Relaxed structures: Pnma Sb2Se3(100) on Fddd SrN6(011)

2 cells of Sb2Se3(100) on 2 of SrN6(011), with [010] along [01-1]; the film is strained by +4.9% and +2.6% in the plane and −2.9% along its normal. The learned potential PET-MAD placed the film on the substrate, for up to three pairs of terminations. DFT then relaxed up to 6 Å on each side of the interface, with the rest of the substrate held and the rest of the film rigid, and the same atoms of each slab alone.

The interface (120 N, 32 Sb, 48 Se and 20 Sr atoms), relaxed in r2SCAN+rVV10:
220
Lattice="0 8.1949 0 -12.2098 0 0 0 0 57.6" pbc="T T F"
N -11.638 3.419 7.045
N -5.533 3.419 7.045
N -11.258 7.518 7.057
N -5.153 7.518 7.057
N -10.655 2.915 7.396
N -4.55 2.915 7.396
N -6.134 7.008 7.405
N -0.029 7.008 7.405
N -9.641 2.421 7.764
N -3.536 2.421 7.764
N -7.146 6.509 7.768
N -1.042 6.509 7.768
Sr -7.616 3.967 8.534
Sr -1.511 3.967 8.534
Sr -9.175 8.065 8.532
Sr -3.07 8.065 8.532
N -7.017 1.387 9.023
N -0.912 1.387 9.023
N -9.778 5.483 9.017
N -3.673 5.483 9.017
N -6.107 0.883 9.552
N -0.002 0.883 9.552
N -10.684 4.977 9.551
N -4.579 4.977 9.551
N -11.301 0.357 10.067
N -5.196 0.357 10.067
N -11.592 4.448 10.069
N -5.487 4.448 10.069
N -8.268 3.553 11.082
N -2.163 3.553 11.082
N -8.523 7.644 11.079
N -2.418 7.644 11.079
N -9.157 3.008 11.611
N -3.052 3.008 11.611
N -7.633 7.102 11.609
N -1.528 7.102 11.609
N -10.046 2.49 12.168
N -3.941 2.49 12.168
N -6.742 6.588 12.168
N -0.638 6.588 12.168
Sr -6.105 4.051 12.633
Sr 0 4.051 12.633
Sr -10.684 8.148 12.633
Sr -4.579 8.148 12.633
N -6.742 1.514 13.098
N -0.638 1.514 13.098
N -10.046 5.611 13.098
N -3.941 5.611 13.098
N -7.631 0.981 13.657
N -1.526 0.981 13.657
N -9.157 5.079 13.657
N -3.053 5.079 13.657
N -8.52 0.425 14.192
N -2.415 0.425 14.192
N -8.269 4.522 14.192
N -2.164 4.522 14.192
N -11.572 3.595 15.172
N -5.467 3.595 15.172
N -11.321 7.692 15.172
N -5.216 7.692 15.172
N -10.684 3.038 15.706
N -4.579 3.038 15.706
N -6.105 7.136 15.706
N 0 7.136 15.706
N -9.795 2.506 16.265
N -3.69 2.506 16.265
N -6.994 6.604 16.265
N -0.889 6.604 16.265
Sr -7.631 4.066 16.73
Sr -1.526 4.066 16.73
Sr -9.157 8.164 16.73
Sr -3.053 8.164 16.73
N -6.994 1.529 17.196
N -0.889 1.529 17.196
N -9.795 5.627 17.196
N -3.69 5.627 17.196
N -6.105 0.997 17.754
N 0 0.997 17.754
N -10.684 5.094 17.754
N -4.579 5.094 17.754
N -11.321 0.44 18.289
N -5.216 0.44 18.289
N -11.572 4.538 18.289
N -5.467 4.538 18.289
N -8.269 3.611 19.269
N -2.164 3.611 19.269
N -8.52 7.708 19.269
N -2.415 7.708 19.269
N -9.157 3.054 19.804
N -3.053 3.054 19.804
N -7.631 7.151 19.804
N -1.526 7.151 19.804
N -10.046 2.522 20.362
N -3.941 2.522 20.362
N -6.742 6.619 20.362
N -0.638 6.619 20.362
Sr -6.105 4.082 20.828
Sr 0 4.082 20.828
Sr -10.684 8.179 20.828
Sr -4.579 8.179 20.828
N -6.769 1.544 21.236
N -10.023 5.641 21.245
N -0.632 1.546 21.314
N -3.954 5.646 21.344
N -7.642 1.024 21.816
N -9.144 5.126 21.821
N -1.529 1.036 21.872
N -3.058 5.116 21.886
N -8.518 0.477 22.37
N -2.426 0.505 22.405
N -8.262 4.586 22.372
N -2.164 4.566 22.404
N -5.499 3.55 23.368
N -11.57 3.717 23.363
N -11.308 7.664 23.352
N -5.229 7.867 23.381
N -4.587 3.082 23.937
N -10.674 3.154 23.869
N -0.019 7.184 23.899
N -6.108 7.281 23.89
N -9.778 2.612 24.392
N -6.987 6.717 24.418
N -3.68 2.634 24.525
N -0.934 6.721 24.46
Sr -9.186 0.028 24.884
Sr -7.624 4.14 24.89
Sr -3.056 0.099 24.985
Sr -1.508 4.176 24.984
N -3.705 5.77 25.431
N -0.932 1.656 25.477
N -9.558 5.726 25.704
N -7.238 1.626 25.753
N -12.179 1.119 25.905
N -4.64 5.22 25.896
N -10.566 5.187 26.029
N -6.241 1.085 26.092
N -11.249 0.568 26.334
N -5.269 0.539 26.426
N -11.536 4.643 26.353
N -5.538 4.652 26.378
Se -2.375 4.442 28.195
Se -2.477 0.398 28.312
Sb -4.088 2.457 28.824
Se -11.533 2.425 28.987
Se -11.635 6.551 28.956
Sb -4.325 6.722 28.961
Se -6.233 0.349 29.899
Se -6.461 4.53 29.992
Sb -0.581 4.474 30.171
Sb -0.203 0.396 30.452
Sb -8.709 2.455 30.948
Sb -8.477 6.387 30.906
Se -3.409 2.5 31.319
Se -3.39 6.481 31.339
Se -10.136 0.407 32.011
Se -10.034 4.478 32.012
Sb -5.312 0.393 32.336
Sb -5.18 4.472 32.252
Se -7.141 2.351 33.045
Se -7.132 6.596 33.099
Se -1.004 0.404 33.978
Se -1.004 4.502 33.978
Sb -11.385 2.487 34.728
Sb -11.385 6.584 34.728
Se -4.034 2.464 34.953
Se -4.034 6.561 34.953
Se -9.458 0.399 35.727
Se -9.458 4.497 35.727
Sb -2.664 0.411 36.04
Sb -2.664 4.509 36.04
Sb -6.961 2.463 36.797
Sb -6.961 6.56 36.797
Se -0.195 2.47 37.106
Se -0.195 6.567 37.106
Se -5.602 0.409 37.886
Se -5.602 4.507 37.886
Sb -10.464 0.389 38.112
Sb -10.464 4.486 38.112
Se -8.636 2.471 38.856
Se -8.636 6.568 38.856
Se -2.541 0.426 39.799
Se -2.541 4.523 39.799
Sb -4.364 2.441 40.556
Sb -4.364 6.538 40.556
Se -11.713 2.466 40.771
Se -11.713 6.564 40.771
Se -6.304 0.417 41.559
Se -6.304 4.514 41.559
Sb -0.872 0.425 41.855
Sb -0.872 4.523 41.855
Sb -8.783 2.455 42.619
Sb -8.783 6.552 42.619
Se -3.352 2.454 42.938
Se -3.352 6.552 42.938
Se -10.148 0.405 43.703
Se -10.148 4.503 43.703
Sb -5.284 0.428 43.937
Sb -5.284 4.526 43.937
Se -7.114 2.456 44.679
Se -7.114 6.554 44.679
Se -1.004 0.404 45.619
Se -1.004 4.502 45.619
Sb -11.381 2.453 46.393
Sb -11.381 6.551 46.393
Se -4.029 2.449 46.666
Se -4.029 6.547 46.666
Se -9.473 0.401 47.34
Se -9.473 4.498 47.34
Sb -2.604 0.404 47.706
Sb -2.604 4.501 47.706
Sb -6.78 2.449 48.574
Sb -6.78 6.546 48.574
Se -0.23 2.448 48.739
Se -0.23 6.545 48.739
Sb -10.38 0.407 49.73
Sb -10.38 4.504 49.73
Se -5.555 0.396 49.76
Se -5.555 4.494 49.76
Se -8.638 2.45 50.522
Se -8.638 6.547 50.522

The strained slab of Pnma Sb2Se3(100) alone (32 Sb and 48 Se atoms), relaxed in r2SCAN+rVV10:
80
Lattice="0 8.1949 0 -12.2098 0 0 0 0 35.84" pbc="T T F"
Se -2.536 0.393 6.761
Se -2.536 4.49 6.761
Se -11.684 2.44 7.515
Sb -4.287 2.445 7.534
Se -11.684 6.537 7.515
Sb -4.287 6.542 7.534
Se -6.314 0.39 8.526
Se -6.314 4.487 8.526
Sb -0.694 0.391 8.713
Sb -0.694 4.488 8.713
Sb -8.717 2.444 9.55
Sb -8.717 6.542 9.55
Se -3.39 2.442 9.931
Se -3.39 6.539 9.931
Se -10.151 0.393 10.568
Se -10.151 4.49 10.568
Sb -5.29 0.384 10.89
Sb -5.29 4.482 10.89
Se -7.151 2.44 11.648
Se -7.151 6.538 11.648
Se -0.971 0.408 12.555
Se -0.971 4.506 12.555
Sb -11.352 2.491 13.306
Sb -11.352 6.588 13.306
Se -4 2.468 13.53
Se -4 6.565 13.53
Se -9.425 0.403 14.304
Se -9.425 4.501 14.304
Sb -2.631 0.415 14.617
Sb -2.631 4.513 14.617
Sb -6.928 2.467 15.374
Sb -6.928 6.564 15.374
Se -0.162 2.474 15.684
Se -0.162 6.571 15.684
Se -5.569 0.413 16.463
Se -5.569 4.511 16.463
Sb -10.431 0.393 16.689
Sb -10.431 4.49 16.689
Se -8.603 2.474 17.433
Se -8.603 6.572 17.433
Se -2.508 0.429 18.376
Se -2.508 4.527 18.376
Sb -4.331 2.444 19.133
Sb -4.331 6.542 19.133
Se -11.68 2.47 19.349
Se -11.68 6.567 19.349
Se -6.271 0.42 20.137
Se -6.271 4.518 20.137
Sb -0.839 0.429 20.433
Sb -0.839 4.526 20.433
Sb -8.75 2.458 21.197
Sb -8.75 6.556 21.197
Se -3.319 2.458 21.515
Se -3.319 6.556 21.515
Se -10.115 0.409 22.28
Se -10.115 4.506 22.28
Sb -5.251 0.432 22.514
Sb -5.251 4.529 22.514
Se -7.081 2.46 23.257
Se -7.081 6.557 23.257
Se -0.971 0.408 24.196
Se -0.971 4.506 24.196
Sb -11.348 2.457 24.97
Sb -11.348 6.555 24.97
Se -3.996 2.453 25.244
Se -3.996 6.55 25.244
Se -9.44 0.404 25.917
Se -9.44 4.502 25.917
Sb -2.571 0.407 26.283
Sb -2.571 4.505 26.283
Sb -6.747 2.453 27.152
Sb -6.747 6.55 27.152
Se -0.197 2.452 27.317
Se -0.197 6.549 27.317
Sb -10.347 0.41 28.307
Se -5.522 0.4 28.337
Sb -10.347 4.508 28.307
Se -5.522 4.497 28.337
Se -8.605 2.453 29.099
Se -8.605 6.551 29.099
